Relaxed structures from a DFT study of C on Al's site next to interstitial O in Al2O3 (R-3c)

They can include metastable forms, forms that only their symmetry keeps from distorting, and reference structures, such as a clean host or a free molecule. Many lattices were held, and may come from another functional. Learned potentials proposed many of the starting structures, and made any amorphous part.

A supercell with the defect (75 Al, 1 C and 115 O atoms, charge +2, net moment 1 μB), relaxed in HSE06:
191
Lattice="4.7596 10.9917 -4.3321 7.1393 -9.6178 -4.3321 -11.8989 -1.374 -4.3321" pbc="T T T"
Al -0.008 -0.003 -11.096
Al -0.015 -2.762 -10.564
Al -2.383 1.376 -10.57
Al 2.374 1.371 -10.574
O 1.644 -2.854 -9.752
O -0.727 -1.26 -9.763
O 4.021 -1.261 -9.751
O -3.298 -0.001 -9.755
O 1.454 -0.008 -9.766
O -0.724 1.261 -9.766
O 4.021 1.255 -9.753
O -3.111 2.865 -9.754
O 1.645 2.854 -9.756
O -0.924 4.12 -9.754
O -3.113 -5.39 -9.747
O -0.923 -4.132 -9.736
O -3.109 -2.866 -9.749
O 6.211 0.002 -9.749
O -3.107 5.391 -9.746
Al -4.754 -5.48 -8.899
Al 0.003 -5.497 -8.903
Al -2.383 -1.379 -8.914
Al 2.376 -1.378 -8.9
Al 7.12 -1.373 -8.907
Al -4.759 2.745 -8.905
Al -0.002 2.749 -8.91
Al 4.755 2.741 -8.909
Al -2.343 6.851 -8.895
Al -2.378 -4.126 -8.421
Al 2.383 -4.125 -8.414
Al -4.75 0.004 -8.422
Al -0.001 0.002 -8.437
Al 4.751 -0.001 -8.422
Al 9.472 -0.032 -8.397
Al -2.38 4.119 -8.42
Al 2.382 4.121 -8.417
Al -4.705 8.181 -8.355
Al -4.744 -8.19 -8.349
O -6.405 8.154 -7.651
O -3.844 -9.621 -7.628
O -6.417 -8.364 -7.589
O -1.639 -8.35 -7.574
O 0.733 -6.75 -7.576
O -4.021 -6.739 -7.565
O -6.213 -5.504 -7.586
O -1.455 -5.5 -7.58
O 3.304 -5.498 -7.573
O -4.027 -4.237 -7.582
O 0.735 -4.229 -7.572
O 5.491 -4.232 -7.576
O -6.398 -2.646 -7.582
O -1.651 -2.635 -7.588
O 3.091 -2.636 -7.568
O 7.865 -2.634 -7.58
O -3.834 -1.381 -7.596
O 0.918 -1.368 -7.573
O 5.672 -1.374 -7.585
O 10.448 -1.385 -7.551
O -6.394 -0.107 -7.582
O -1.64 -0.116 -7.584
O 3.093 -0.113 -7.57
O 7.849 -0.111 -7.579
O -4.028 1.497 -7.599
O 0.731 1.482 -7.587
O 5.479 1.488 -7.585
O 10.24 1.48 -7.621
O -6.213 2.749 -7.579
O -1.454 2.746 -7.593
O 3.294 2.748 -7.578
O 8.038 2.754 -7.574
O -4.028 4.011 -7.579
O 0.735 4.005 -7.577
O 5.474 4.017 -7.577
O -6.399 5.601 -7.574
O -1.643 5.603 -7.582
O 3.107 5.615 -7.579
O -3.819 6.842 -7.561
O 0.921 6.874 -7.585
O -1.654 8.129 -7.58
O -4.049 9.728 -7.62
Al -0.007 -2.748 -6.779
Al -2.383 1.376 -6.759
Al 2.371 1.378 -6.76
Al -7.144 -6.868 -6.736
Al -2.369 -6.862 -6.723
Al 2.378 -6.874 -6.737
Al -4.75 -2.753 -6.744
Al 9.512 -2.754 -6.732
Al 4.751 -2.743 -6.747
Al -7.123 1.38 -6.735
Al 7.122 1.372 -6.731
Al -4.752 5.477 -6.716
Al 0.005 5.496 -6.742
Al 4.748 5.492 -6.724
Al -2.377 9.619 -6.741
Al 2.374 -9.621 -6.267
Al -4.762 -5.495 -6.252
Al 0 -5.512 -6.265
Al 4.731 -5.486 -6.262
Al -2.399 -1.372 -6.271
Al 7.14 -1.38 -6.26
Al -7.093 -1.346 -6.261
Al -4.751 2.75 -6.258
Al 4.76 2.749 -6.264
Al -9.498 2.758 -6.252
Al 0.001 2.76 -6.269
Al 2.376 6.878 -6.256
Al 2.368 -1.365 -6.24
Al -2.374 6.867 -6.246
Al 7.143 6.856 -6.244
O -10.042 -1.309 -5.667
O 6.319 -8.051 -5.477
O -3.137 0.129 -5.478
O 4.042 -9.731 -5.434
O 1.648 -8.129 -5.414
O -0.926 -6.876 -5.413
O 3.826 -6.865 -5.408
O -3.116 -5.619 -5.41
O 1.641 -5.596 -5.404
O 6.393 -5.627 -5.398
O -5.479 -4.011 -5.415
O -0.757 -4.043 -5.436
O 4.026 -4.008 -5.414
O 6.216 -2.753 -5.418
O -8.033 -2.741 -5.396
O -3.301 -2.748 -5.421
O -5.476 -1.485 -5.417
O -0.717 -1.531 -5.405
O 4.03 -1.492 -5.418
O -7.838 0.13 -5.412
O 6.418 0.109 -5.421
O -10.463 1.4 -5.393
O -5.672 1.384 -5.414
O -0.908 1.404 -5.427
O 3.843 1.36 -5.432
O -7.862 2.637 -5.41
O -3.103 2.647 -5.418
O 1.642 2.614 -5.38
O 6.407 2.634 -5.419
O -5.484 4.235 -5.409
O -0.723 4.241 -5.418
O 4.027 4.224 -5.41
O -3.302 5.5 -5.402
O 1.46 5.496 -5.417
O 6.214 5.5 -5.41
O 4.035 6.744 -5.403
O -0.728 6.759 -5.415
O 1.638 8.343 -5.416
O 6.444 8.403 -5.409
O 3.676 9.351 -5.42
O 1.436 -2.724 -5.349
O 1.608 0.105 -5.347
Al -2.423 -4.139 -4.577
Al 2.389 -4.125 -4.567
Al -4.751 0.004 -4.585
Al -0.12 -0.01 -4.613
Al 4.79 -0.018 -4.584
Al -2.371 4.13 -4.577
Al 2.38 4.127 -4.574
Al 4.649 -8.253 -4.525
Al -9.462 0.089 -4.539
Al 4.808 8.177 -4.524
Al -0.077 -2.887 -4.179
Al 2.348 -6.855 -4.087
Al 4.784 -2.756 -4.109
Al -4.761 -2.738 -4.09
Al -7.107 1.385 -4.089
Al -2.409 1.397 -4.117
Al 2.471 1.37 -4.145
Al -0.002 5.512 -4.103
Al 4.758 5.474 -4.081
O -1.54 -0.009 -3.437
O -1.646 -2.855 -3.266
O 3.127 -2.874 -3.255
O -4.04 -1.255 -3.261
O 3.362 -0.014 -3.288
O -4.042 1.27 -3.256
O -1.636 2.871 -3.256
O 0.929 4.131 -3.255
O 3.095 -5.378 -3.243
O 0.911 -4.091 -3.228
O -6.22 0 -3.249
O 3.112 2.848 -3.242
O 3.11 5.377 -3.242
O 0.801 1.256 -3.059
O 0.788 -0.95 -2.981
Al -2.36 -1.294 -2.496
Al 2.557 -1.422 -2.392
Al -0.014 2.866 -2.393
C 0.781 0.184 -2.173
O -0.291 0.271 -1.263
